Relaxed structures: R-3m CaCN2(01-12) on Fm-3m KCl(100)

6 cells of CaCN2(01-12) on 6 of KCl(100), with [4-1-3-1] along [011]; the film is strained by +2.3% and −3.5% in the plane and +1.7% along its normal. The learned potential PET-MAD placed the film on the substrate, for up to three pairs of terminations. DFT then relaxed up to 6 Å on each side of the interface, with the rest of the substrate held and the rest of the film rigid, and the same atoms of each slab alone.

The interface (42 C, 42 Ca, 36 Cl, 36 K and 84 N atoms), relaxed in r2SCAN+rVV10:
240
Lattice="8.8252 0 0 0 13.2377 0 0 0 50.4" pbc="T T F"
Cl 4.41 0.002 6.747
Cl 8.823 0.002 6.747
Cl 4.41 4.414 6.747
Cl 8.823 4.414 6.747
Cl 4.41 8.827 6.747
Cl 8.823 8.827 6.747
K 2.205 2.208 6.772
K 6.618 2.208 6.772
K 2.205 6.621 6.772
K 6.618 6.621 6.772
K 2.205 11.033 6.772
K 6.618 11.033 6.772
K 0.007 0.005 9.864
K 4.42 0.005 9.864
Cl 2.209 2.209 9.865
Cl 6.621 2.209 9.865
K 0.007 4.418 9.864
K 4.42 4.418 9.864
Cl 2.209 6.622 9.865
Cl 6.621 6.622 9.865
K 0.007 8.83 9.864
K 4.42 8.83 9.864
Cl 2.209 11.035 9.865
Cl 6.621 11.035 9.865
Cl 0 0 12.989
Cl 4.413 0 12.989
K 2.206 2.206 12.989
K 6.619 2.206 12.989
Cl 0 4.413 12.989
Cl 4.413 4.413 12.989
K 2.206 6.619 12.989
K 6.619 6.619 12.989
Cl 0 8.825 12.989
Cl 4.413 8.825 12.989
K 2.206 11.031 12.989
K 6.619 11.031 12.989
K 0 0 16.109
K 4.413 0 16.109
Cl 2.206 2.206 16.109
Cl 6.619 2.206 16.109
K 0 4.413 16.109
K 4.413 4.413 16.109
Cl 2.206 6.619 16.109
Cl 6.619 6.619 16.109
K 0 8.825 16.109
K 4.413 8.825 16.109
Cl 2.206 11.031 16.109
Cl 6.619 11.031 16.109
K 6.56 2.272 19.248
Cl 0.07 4.347 19.232
K 6.649 6.568 19.181
Cl 4.44 8.812 19.2
Cl 8.792 8.841 19.198
K 2.196 11.031 19.167
Cl 8.78 0.054 19.262
K 2.26 2.161 19.283
Cl 4.338 4.449 19.312
K 2.171 6.667 19.254
K 6.621 11.026 19.256
Cl 4.446 13.224 19.258
Cl 2.102 11.038 22.134
Cl 6.832 6.463 22.17
K 4.516 8.73 22.239
K 8.746 0.112 22.312
K 0.107 4.232 22.311
Cl 6.451 2.389 22.374
K 8.78 8.877 22.353
K 4.444 13.105 22.421
K 4.295 4.619 22.533
Cl 2.187 6.85 22.455
Cl 6.548 10.964 22.586
Cl 2.335 2.04 22.671
N 8.517 3.119 25.03
N 5.415 7.465 25.021
N 5.37 0.721 25.087
N 8.451 9.643 25.094
N 2.483 5.194 25.199
N 2.571 11.954 25.288
Ca 6.137 2.988 25.413
C 5.975 6.456 25.422
Ca 3.029 1.004 25.473
C 0.148 2.071 25.456
Ca 3.069 7.482 25.467
Ca 6.08 9.758 25.452
C 3.114 10.897 25.541
C 6 13.016 25.534
C 3.119 4.225 25.565
Ca 0.142 5.352 25.616
C 0.156 8.647 25.552
Ca 0.224 11.86 25.644
N 6.539 5.432 25.835
N 3.665 9.818 25.807
N 0.605 1.004 25.882
N 3.776 3.239 25.916
N 0.698 7.631 25.994
N 6.646 12.061 25.98
N 3.235 0.718 27.901
N 6.251 2.901 27.852
N 3.262 7.314 27.888
N 6.207 9.523 27.87
N 0.278 5.113 27.964
N 0.307 11.736 27.999
Ca 6.7 5.25 28.343
Ca 3.808 9.649 28.329
Ca 0.847 0.838 28.379
C 6.764 1.932 28.402
Ca 3.84 3.021 28.363
C 0.848 4.136 28.44
C 3.793 6.339 28.409
Ca 0.865 7.44 28.409
C 6.74 8.552 28.398
Ca 6.716 11.865 28.39
C 3.772 12.974 28.402
C 0.863 10.749 28.47
N 7.279 0.958 28.945
N 1.421 3.16 28.913
N 4.327 5.361 28.927
N 7.275 7.577 28.921
N 1.421 9.76 28.932
N 4.312 11.991 28.906
N 1.079 0.466 30.76
N 4.021 2.672 30.76
N 6.963 4.878 30.76
N 1.079 7.085 30.76
N 4.021 9.291 30.76
N 6.963 11.497 30.76
Ca 7.545 0.662 31.337
C 4.606 1.768 31.339
Ca 1.662 2.868 31.337
C 7.548 3.974 31.339
Ca 4.604 5.075 31.337
C 1.665 6.18 31.339
Ca 7.545 7.281 31.337
C 4.606 8.386 31.339
Ca 1.662 9.487 31.337
C 7.548 10.593 31.339
Ca 4.604 11.694 31.337
C 1.665 12.799 31.339
N 5.191 0.863 31.919
N 8.133 3.069 31.919
N 2.249 5.275 31.919
N 5.191 7.481 31.919
N 8.133 9.688 31.919
N 2.249 11.894 31.919
N 7.75 0.388 33.729
N 1.866 2.594 33.729
N 4.808 4.801 33.729
N 7.75 7.007 33.729
N 1.866 9.213 33.729
N 4.808 11.419 33.729
Ca 5.391 0.584 34.306
C 2.452 1.69 34.308
Ca 8.333 2.791 34.306
C 5.394 3.896 34.308
Ca 2.449 4.997 34.306
C 8.335 6.102 34.308
Ca 5.391 7.203 34.306
C 2.452 8.309 34.308
Ca 8.333 9.409 34.306
C 5.394 10.515 34.308
Ca 2.449 11.616 34.306
C 8.335 12.721 34.308
N 3.037 0.785 34.888
N 5.979 2.991 34.888
N 0.095 5.197 34.888
N 3.037 7.404 34.888
N 5.979 9.61 34.888
N 0.095 11.816 34.888
N 5.595 0.31 36.698
N 8.537 2.517 36.698
N 2.654 4.723 36.698
N 5.595 6.929 36.698
N 8.537 9.135 36.698
N 2.654 11.342 36.698
Ca 3.237 0.506 37.275
C 0.297 1.612 37.277
Ca 6.178 2.713 37.275
C 3.239 3.818 37.277
Ca 0.295 4.919 37.275
C 6.181 6.025 37.277
Ca 3.237 7.125 37.275
C 0.297 8.231 37.277
Ca 6.178 9.332 37.275
C 3.239 10.437 37.277
Ca 0.295 11.538 37.275
C 6.181 12.643 37.277
N 0.882 0.707 37.857
N 3.824 2.913 37.857
N 6.766 5.12 37.857
N 0.882 7.326 37.857
N 3.824 9.532 37.857
N 6.766 11.738 37.857
N 3.505 0.211 39.704
N 6.447 2.417 39.704
N 0.563 4.623 39.704
N 3.505 6.83 39.704
N 6.447 9.036 39.704
N 0.563 11.242 39.704
C 6.992 1.447 40.216
C 1.109 3.653 40.216
C 4.051 5.859 40.216
C 6.992 8.066 40.216
C 1.109 10.272 40.216
C 4.051 12.478 40.216
Ca 1.108 0.344 40.269
Ca 4.05 2.551 40.269
Ca 6.991 4.757 40.269
Ca 1.108 6.963 40.269
Ca 4.05 9.17 40.269
Ca 6.991 11.376 40.269
N 7.534 0.477 40.732
N 1.65 2.684 40.732
N 4.592 4.89 40.732
N 7.534 7.096 40.732
N 1.65 9.303 40.732
N 4.592 11.509 40.732
N 1.261 0.127 42.761
N 4.203 2.333 42.761
N 7.145 4.539 42.761
N 1.261 6.745 42.761
N 4.203 8.952 42.761
N 7.145 11.158 42.761
Ca 7.676 0.276 43.119
Ca 1.793 2.482 43.119
Ca 4.734 4.689 43.119
Ca 7.676 6.895 43.119
Ca 1.793 9.101 43.119
Ca 4.734 11.308 43.119
C 4.776 1.323 43.195
C 7.718 3.529 43.195
C 1.834 5.736 43.195
C 4.776 7.942 43.195
C 7.718 10.148 43.195
C 1.834 12.354 43.195
N 5.336 0.325 43.605
N 8.277 2.531 43.605
N 2.394 4.737 43.605
N 5.336 6.944 43.605
N 8.277 9.15 43.605
N 2.394 11.356 43.605

The strained slab of R-3m CaCN2(01-12) alone (42 C, 42 Ca and 84 N atoms), relaxed in r2SCAN+rVV10:
168
Lattice="8.8252 0 0 0 13.2377 0 0 0 32" pbc="T T F"
N 5.459 0.845 6.757
N 8.4 3.051 6.757
N 2.517 5.258 6.757
N 5.459 7.464 6.757
N 8.4 9.67 6.757
N 2.517 11.877 6.757
Ca 3.118 0.889 7.21
C 0.135 2.048 7.161
Ca 6.059 3.095 7.21
C 3.077 4.254 7.161
Ca 0.176 5.301 7.21
C 6.019 6.461 7.161
Ca 3.118 7.508 7.21
C 0.135 8.667 7.161
Ca 6.059 9.714 7.21
C 3.077 10.873 7.161
Ca 0.176 11.92 7.21
C 6.019 13.079 7.161
N 0.704 1.028 7.576
N 3.646 3.235 7.576
N 6.588 5.441 7.576
N 0.704 7.647 7.576
N 3.646 9.854 7.576
N 6.588 12.06 7.576
N 3.251 0.708 9.593
N 6.193 2.915 9.593
N 0.309 5.121 9.593
N 3.251 7.327 9.593
N 6.193 9.534 9.593
N 0.309 11.74 9.593
Ca 0.846 0.839 10.049
Ca 3.788 3.045 10.049
Ca 6.73 5.251 10.049
Ca 0.846 7.457 10.049
Ca 3.788 9.664 10.049
Ca 6.73 11.87 10.049
C 6.733 1.938 10.103
C 0.849 4.144 10.103
C 3.791 6.35 10.103
C 6.733 8.557 10.103
C 0.849 10.763 10.103
C 3.791 12.969 10.103
N 7.275 0.96 10.609
N 1.391 3.166 10.609
N 4.333 5.372 10.609
N 7.275 7.579 10.609
N 1.391 9.785 10.609
N 4.333 11.991 10.609
N 1.07 0.48 12.453
N 4.012 2.687 12.453
N 6.954 4.893 12.453
N 1.07 7.099 12.453
N 4.012 9.306 12.453
N 6.954 11.512 12.453
Ca 7.537 0.677 13.029
C 4.598 1.782 13.032
Ca 1.653 2.883 13.029
C 7.539 3.988 13.032
Ca 4.595 5.089 13.029
C 1.656 6.195 13.032
Ca 7.537 7.295 13.029
C 4.598 8.401 13.032
Ca 1.653 9.502 13.029
C 7.539 10.607 13.032
Ca 4.595 11.708 13.029
C 1.656 12.814 13.032
N 5.182 0.877 13.611
N 8.124 3.083 13.611
N 2.241 5.29 13.611
N 5.182 7.496 13.611
N 8.124 9.702 13.611
N 2.241 11.908 13.611
N 7.741 0.403 15.422
N 1.858 2.609 15.422
N 4.799 4.815 15.422
N 7.741 7.021 15.422
N 1.858 9.228 15.422
N 4.799 11.434 15.422
Ca 5.382 0.599 15.998
C 2.443 1.704 16.001
Ca 8.324 2.805 15.998
C 5.385 3.911 16.001
Ca 2.44 5.011 15.998
C 8.327 6.117 16.001
Ca 5.382 7.218 15.998
C 2.443 8.323 16.001
Ca 8.324 9.424 15.998
C 5.385 10.53 16.001
Ca 2.44 11.63 15.998
C 8.327 12.736 16.001
N 3.028 0.799 16.58
N 5.97 3.006 16.58
N 0.086 5.212 16.58
N 3.028 7.418 16.58
N 5.97 9.624 16.58
N 0.086 11.831 16.58
N 5.587 0.325 18.391
N 8.528 2.531 18.391
N 2.645 4.737 18.391
N 5.587 6.944 18.391
N 8.528 9.15 18.391
N 2.645 11.356 18.391
Ca 3.228 0.521 18.967
C 0.289 1.627 18.97
Ca 6.17 2.727 18.967
C 3.23 3.833 18.97
Ca 0.286 4.934 18.967
C 6.172 6.039 18.97
Ca 3.228 7.14 18.967
C 0.289 8.245 18.97
Ca 6.17 9.346 18.967
C 3.23 10.452 18.97
Ca 0.286 11.553 18.967
C 6.172 12.658 18.97
N 0.874 0.721 19.549
N 3.815 2.928 19.549
N 6.757 5.134 19.549
N 0.874 7.34 19.549
N 3.815 9.547 19.549
N 6.757 11.753 19.549
N 3.496 0.225 21.396
N 6.438 2.432 21.396
N 0.554 4.638 21.396
N 3.496 6.844 21.396
N 6.438 9.05 21.396
N 0.554 11.257 21.396
C 6.984 1.461 21.909
C 1.1 3.668 21.909
C 4.042 5.874 21.909
C 6.984 8.08 21.909
C 1.1 10.287 21.909
C 4.042 12.493 21.909
Ca 1.099 0.359 21.961
Ca 4.041 2.565 21.961
Ca 6.983 4.772 21.961
Ca 1.099 6.978 21.961
Ca 4.041 9.184 21.961
Ca 6.983 11.39 21.961
N 7.525 0.492 22.425
N 1.642 2.698 22.425
N 4.583 4.904 22.425
N 7.525 7.111 22.425
N 1.642 9.317 22.425
N 4.583 11.523 22.425
N 1.253 0.141 24.453
N 4.194 2.347 24.453
N 7.136 4.553 24.453
N 1.253 6.76 24.453
N 4.194 8.966 24.453
N 7.136 11.172 24.453
Ca 7.667 0.291 24.811
Ca 1.784 2.497 24.811
Ca 4.726 4.703 24.811
Ca 7.667 6.91 24.811
Ca 1.784 9.116 24.811
Ca 4.726 11.322 24.811
C 4.767 1.337 24.887
C 7.709 3.544 24.887
C 1.826 5.75 24.887
C 4.767 7.956 24.887
C 7.709 10.163 24.887
C 1.826 12.369 24.887
N 5.327 0.339 25.298
N 8.269 2.546 25.298
N 2.385 4.752 25.298
N 5.327 6.958 25.298
N 8.269 9.165 25.298
N 2.385 11.371 25.298
